Relaxed structures from a DFT study of the Σ3 (110)/(114)[1-10] asymmetric tilt grain boundary in CsCl-type RuAl

They can include metastable forms and reference structures, such as a clean host or a free molecule. Learned potentials proposed many of the starting structures, and made any amorphous part.

One form of the boundary (36 Al and 36 Ru atoms), relaxed in r2SCAN:
72
Lattice="4.2186 0 0 0 8.9491 -0.0022 0 -0.2832 25.7811" pbc="T T T"
Al 3.164 2.993 1.046
Al 3.164 5.959 1.04
Ru 1.055 7.464 1.046
Al 3.164 -0.005 1.058
Ru 1.055 1.491 1.07
Ru 1.055 4.469 1.068
Al 1.055 6.005 3.13
Al 1.055 -0.001 3.161
Ru 3.164 1.512 3.172
Al 1.055 2.935 3.181
Ru 3.164 4.471 3.184
Ru 3.164 7.431 3.152
Al 3.164 0.028 5.058
Ru 1.055 4.518 5.19
Al 3.164 2.968 5.253
Al 3.164 5.902 5.336
Ru 1.055 7.401 5.349
Ru 1.055 1.376 5.605
Ru 3.164 7.747 7.091
Al 1.055 3.315 7.185
Ru 1.055 5.963 7.487
Al 3.164 1.348 7.624
Ru 3.164 3.928 8.23
Al 1.055 8.377 8.37
Ru 1.055 1.84 9.027
Al 3.164 6.296 9.105
Al 1.055 4.362 9.736
Ru 3.164 8.822 9.726
Al 3.164 2.372 10.397
Ru 1.055 6.822 10.434
Ru 3.164 4.813 11.144
Al 1.055 0.35 11.155
Ru 1.055 2.84 11.829
Al 3.164 7.31 11.841
Ru 3.164 0.856 12.532
Al 1.055 5.33 12.535
Al 3.164 3.329 13.246
Ru 1.055 7.804 13.249
Al 1.055 1.35 13.94
Ru 3.164 5.82 13.952
Ru 1.055 3.846 14.637
Al 3.164 8.309 14.626
Ru 3.164 1.837 15.347
Al 1.055 6.288 15.384
Al 3.164 4.298 16.045
Ru 1.055 -0.163 16.055
Al 1.055 2.363 16.676
Ru 3.164 6.819 16.754
Al 3.164 0.283 17.411
Ru 1.055 4.731 17.551
Al 1.055 7.311 18.157
Ru 3.164 2.697 18.294
Al 3.164 5.344 18.596
Ru 1.055 0.912 18.69
Ru 3.164 7.283 20.176
Ru 3.164 1.259 20.432
Al 1.055 2.757 20.445
Al 1.055 5.692 20.528
Ru 3.164 4.141 20.591
Al 1.055 8.631 20.723
Ru 1.055 1.229 22.629
Ru 1.055 4.189 22.597
Al 3.164 5.724 22.6
Ru 1.055 7.147 22.609
Al 3.164 8.66 22.62
Al 3.164 2.655 22.651
Ru 3.164 1.196 24.735
Al 1.055 2.7 24.741
Ru 3.164 4.191 24.713
Al 1.055 5.666 24.735
Ru 3.164 7.168 24.711
Al 1.055 8.664 24.723

One form of the boundary (40 Al and 40 Ru atoms), relaxed in r2SCAN:
80
Lattice="4.2186 0 0 0 8.9491 -0.0016 0 0.6685 28.7817" pbc="T T T"
Ru 2.109 0 0
Ru 2.109 2.978 -0.002
Al 0 4.475 0
Ru 2.109 5.966 0.003
Al 0 7.441 0.013
Al 2.109 1.49 2.106
Ru 0 2.984 2.109
Al 2.109 4.487 2.105
Ru 0 5.957 2.126
Al 2.109 7.445 2.12
Ru 0 8.956 2.094
Al 0 1.468 4.211
Ru 2.109 3.003 4.203
Al 0 4.426 4.24
Al 0 7.505 4.17
Ru 2.109 8.944 4.212
Ru 2.109 5.94 4.272
Al 2.109 1.562 6.152
Al 2.109 7.467 6.246
Ru 0 6.023 6.321
Ru 0 2.88 6.429
Al 2.109 4.418 6.371
Ru 0 8.918 6.543
Ru 0 4.685 8.222
Al 2.109 0.308 8.299
Ru 2.109 2.951 8.54
Al 0 7.377 8.709
Ru 0 0.898 9.392
Al 2.109 5.327 9.529
Ru 2.109 7.787 10.232
Al 0 3.24 10.283
Al 2.109 1.369 10.848
Ru 0 5.829 10.798
Ru 2.109 3.809 11.587
Al 0 8.337 11.55
Ru 0 1.817 12.311
Al 2.109 6.275 12.297
Al 0 4.32 12.984
Ru 2.109 8.795 12.982
Al 2.109 2.323 13.703
Ru 0 6.803 13.673
Ru 2.109 4.806 14.391
Al 0 9.281 14.389
Ru 0 2.81 15.109
Al 2.109 7.29 15.079
Ru 2.109 0.818 15.8
Al 0 5.292 15.797
Al 2.109 3.338 16.485
Ru 0 7.796 16.47
Al 0 1.275 17.231
Ru 2.109 5.803 17.195
Al 2.109 8.244 17.934
Ru 0 3.784 17.984
Ru 2.109 1.825 18.549
Al 0 6.372 18.499
Al 2.109 4.285 19.253
Ru 0 8.714 19.389
Al 0 2.235 20.073
Ru 2.109 6.662 20.242
Al 2.109 9.304 20.482
Ru 0 4.927 20.56
Ru 0 0.695 22.239
Al 2.109 5.195 22.41
Ru 0 6.732 22.352
Al 2.109 2.146 22.536
Ru 0 3.589 22.461
Al 2.109 8.051 22.63
Ru 2.109 3.672 24.51
Al 0 5.187 24.542
Ru 2.109 0.668 24.57
Al 0 2.107 24.612
Ru 2.109 6.61 24.579
Al 0 8.145 24.571
Ru 0 0.656 26.688
Al 2.109 2.167 26.662
Ru 0 3.655 26.656
Al 2.109 5.126 26.677
Ru 0 6.629 26.673
Al 2.109 8.123 26.676
Al 0 2.171 28.769

One form of the boundary (78 Al and 78 Ru atoms), relaxed in r2SCAN:
156
Lattice="8.4373 0 -0.0002 0 8.9491 -0.0013 -4.1734 0.951 27.9556" pbc="T T T"
Al 3.158 1.485 1.027
Ru 1.051 3.006 1.007
Al 3.169 4.471 1.031
Ru 1.051 5.955 1.037
Al 3.159 7.474 1.012
Ru 1.048 8.946 1.037
Al 7.382 1.495 1.069
Ru 5.27 2.973 1.082
Al 7.37 4.456 1.108
Ru 5.273 5.973 1.077
Al 7.382 7.461 1.092
Ru 5.275 8.945 1.088
Al 1.074 1.566 3.04
Ru 3.19 2.961 3.143
Al 1.053 4.477 3.128
Ru 3.169 6.006 3.122
Al 1.042 7.393 3.118
Al 5.272 1.454 3.219
Ru 7.371 2.938 3.24
Al 5.288 4.502 3.164
Ru 7.386 5.95 3.22
Al 5.295 7.438 3.204
Ru 3.164 8.947 3.161
Ru 7.38 8.975 3.22
Al 3.179 4.555 4.996
Ru 1.007 9.05 5.05
Al 7.373 4.407 5.223
Al 3.16 7.477 5.181
Al 7.384 7.472 5.215
Al 3.211 1.367 5.3
Ru 1.084 2.938 5.29
Ru 5.261 2.987 5.332
Ru 5.292 8.859 5.423
Al 7.336 1.494 5.573
Ru 1.025 5.859 5.551
Ru 5.299 5.912 5.667
Ru 3.166 3.318 7.019
Al 1.105 7.894 7.021
Ru 1.164 1.522 7.317
Ru 5.189 1.568 7.362
Al 3.182 5.932 7.376
Al -1.045 6.041 7.443
Ru 3.387 8.485 7.711
Ru 7.261 8.622 7.689
Al 0.846 4.048 7.845
Al 5.482 4.133 7.867
Ru 5.278 6.516 8.646
Al -1.015 2.017 8.678
Ru 1.088 6.398 8.762
Al 3.161 1.813 8.921
Ru 3.182 4.441 9.37
Ru -1.036 4.49 9.441
Al 1.08 8.916 9.471
Al 5.308 8.914 9.471
Ru 5.322 2.506 10.04
Ru 1.051 2.486 10.066
Al 3.207 6.945 10.102
Al -1.06 6.999 10.094
Ru -1.031 0.493 10.785
Al 5.271 4.989 10.782
Ru 3.19 0.425 10.88
Al 1.097 4.94 10.853
Al -1.035 2.953 11.532
Al 3.19 2.957 11.505
Ru 1.075 7.43 11.518
Ru 5.296 7.437 11.536
Al 1.064 0.982 12.216
Al 5.315 0.994 12.204
Ru 3.195 5.439 12.22
Ru -1.041 5.46 12.219
Ru 1.079 3.462 12.916
Ru 5.292 3.467 12.907
Al -1.026 7.938 12.925
Al 3.175 7.908 12.961
Ru -1.035 1.463 13.626
Ru 3.193 1.463 13.611
Al 1.075 5.946 13.629
Al 5.299 5.941 13.643
Al 3.188 3.95 14.326
Al -1.036 3.955 14.312
Ru 1.07 8.433 14.345
Ru 5.299 8.433 14.329
Al 1.088 1.988 14.995
Al 5.289 1.958 15.031
Ru -1.029 6.429 15.049
Ru 3.184 6.434 15.039
Ru 5.304 4.436 15.736
Ru 1.068 4.457 15.735
Al 3.199 8.914 15.739
Al -1.052 8.902 15.752
Ru -1.033 2.459 16.419
Ru 3.188 2.466 16.438
Al 5.298 6.943 16.424
Al 1.073 6.939 16.451
Al 3.166 4.956 17.103
Ru 1.073 9.471 17.076
Al -1.008 4.907 17.173
Ru 5.294 9.403 17.171
Al 5.323 2.897 17.862
Al 1.056 2.951 17.853
Ru -1.059 7.39 17.916
Ru 3.212 7.41 17.889
Al -1.045 0.982 18.484
Al 3.184 0.98 18.485
Ru 5.3 5.406 18.515
Ru 1.081 5.455 18.586
Al 1.102 8.083 19.034
Ru 3.175 3.498 19.193
Ru -1.015 3.38 19.309
Al 5.278 7.879 19.277
Al -1.218 5.763 20.088
Al 3.417 5.848 20.11
Ru 0.876 1.411 20.245
Ru -2.998 1.274 20.267
Al 5.308 3.855 20.512
Al 1.081 3.964 20.58
Ru -0.926 8.328 20.594
Ru 3.099 8.374 20.639
Al 3.158 2.002 20.935
Ru 1.097 6.578 20.937
Ru -1.036 3.984 22.289
Ru 3.238 4.037 22.405
Al -3.073 8.402 22.383
Ru -1.029 1.037 22.533
Ru -0.998 6.909 22.623
Al -3.121 2.424 22.741
Al -3.11 5.489 22.732
Ru 3.179 6.958 22.666
Al 1.052 8.529 22.655
Al 1.103 2.419 22.775
Ru 3.256 0.846 22.905
Al 1.084 5.341 22.96
Ru -3.117 0.921 24.736
Ru -3.122 3.946 24.735
Ru -3.107 6.958 24.716
Al -1.009 8.442 24.737
Ru 1.099 0.948 24.795
Al -1.032 2.458 24.752
Al 3.221 2.503 24.837
Ru 1.094 3.89 24.834
Al -1.025 5.394 24.792
Al 3.21 5.419 24.827
Ru 1.073 6.935 24.812
Al 3.189 8.33 24.915
Al -3.107 5.44 26.848
Ru 3.216 0.95 26.918
Ru -1.012 0.951 26.867
Al -3.118 2.435 26.864
Al 1.104 2.422 26.943
Ru -1.01 3.923 26.878
Ru 3.212 3.941 26.919
Al 1.094 5.424 26.925
Ru -1.007 6.923 26.873
Ru 3.212 6.89 26.948
Al -3.119 8.401 26.886
Al 1.105 8.411 26.928

One form of the boundary (41 Al and 41 Ru atoms), relaxed in r2SCAN:
82
Lattice="4.2186 0 0 0 8.9491 -0.002 2.1093 1.8121 29.1673" pbc="T T T"
Al 3.164 1.485 1.039
Al 3.164 4.492 1.016
Al 3.164 7.449 1.042
Ru 1.055 2.986 1.079
Ru 1.055 5.967 1.079
Ru 1.055 8.945 1.064
Ru 3.164 3.025 3.107
Ru 3.164 8.925 3.15
Al 1.055 1.483 3.171
Al 1.055 4.457 3.232
Ru 3.164 5.944 3.178
Al 1.055 7.468 3.185
Al 3.164 1.592 5.033
Al 3.164 7.39 5.236
Al 3.164 4.451 5.289
Ru 1.055 6.004 5.314
Ru 1.055 2.879 5.394
Ru 1.055 8.967 5.407
Al 3.164 9.291 7.122
Al 1.055 4.527 7.165
Ru 3.164 2.908 7.469
Al 1.055 7.391 7.48
Ru 3.164 5.71 7.744
Ru 1.055 0.936 8.205
Ru 3.164 7.858 9.049
Al 1.055 3.217 9.181
Ru 1.055 5.847 9.54
Al 3.164 1.454 9.705
Ru 3.164 4.01 10.228
Al 1.055 8.372 10.364
Ru 1.055 1.867 11.142
Al 3.164 6.383 11.101
Al 1.055 4.394 11.751
Ru 3.164 8.876 11.785
Al 3.164 2.437 12.463
Ru 1.055 6.864 12.457
Ru 3.164 4.882 13.167
Al 1.055 9.329 13.215
Ru 1.055 2.903 13.873
Al 3.164 7.36 13.886
Al 1.055 5.377 14.584
Ru 3.164 9.852 14.582
Al 3.164 3.394 15.282
Ru 5.273 7.851 15.294
Al 5.273 1.426 15.953
Ru 3.164 5.873 16
Ru 5.273 3.891 16.711
Al 3.164 8.318 16.704
Ru 3.164 1.879 17.383
Al 5.273 6.361 17.417
Ru 5.273 8.888 18.025
Al 3.164 4.372 18.067
Al 5.273 2.383 18.804
Ru 3.164 6.745 18.939
Al 3.164 9.301 19.463
Ru 5.273 4.908 19.628
Al 5.273 7.538 19.987
Ru 3.164 2.897 20.118
Ru 5.273 9.819 20.963
Ru 3.164 5.045 21.424
Al 5.273 3.364 21.687
Ru 3.164 7.847 21.698
Al 3.164 1.464 22.045
Al 5.273 6.228 22.003
Ru 5.273 1.787 23.761
Ru 5.273 7.876 23.774
Al 3.164 3.364 23.932
Ru 5.273 4.751 23.854
Al 3.164 6.304 23.879
Al 3.164 9.162 24.135
Al 5.273 6.297 25.936
Ru 3.164 1.83 26.018
Al 5.273 3.287 25.982
Ru 3.164 4.811 25.989
Al 5.273 9.272 25.997
Ru 3.164 7.73 26.06
Ru 5.273 1.81 28.104
Al 3.164 3.306 28.126
Ru 5.273 4.788 28.088
Ru 5.273 7.769 28.088
Al 3.164 9.27 28.129
Al 3.164 6.263 28.152
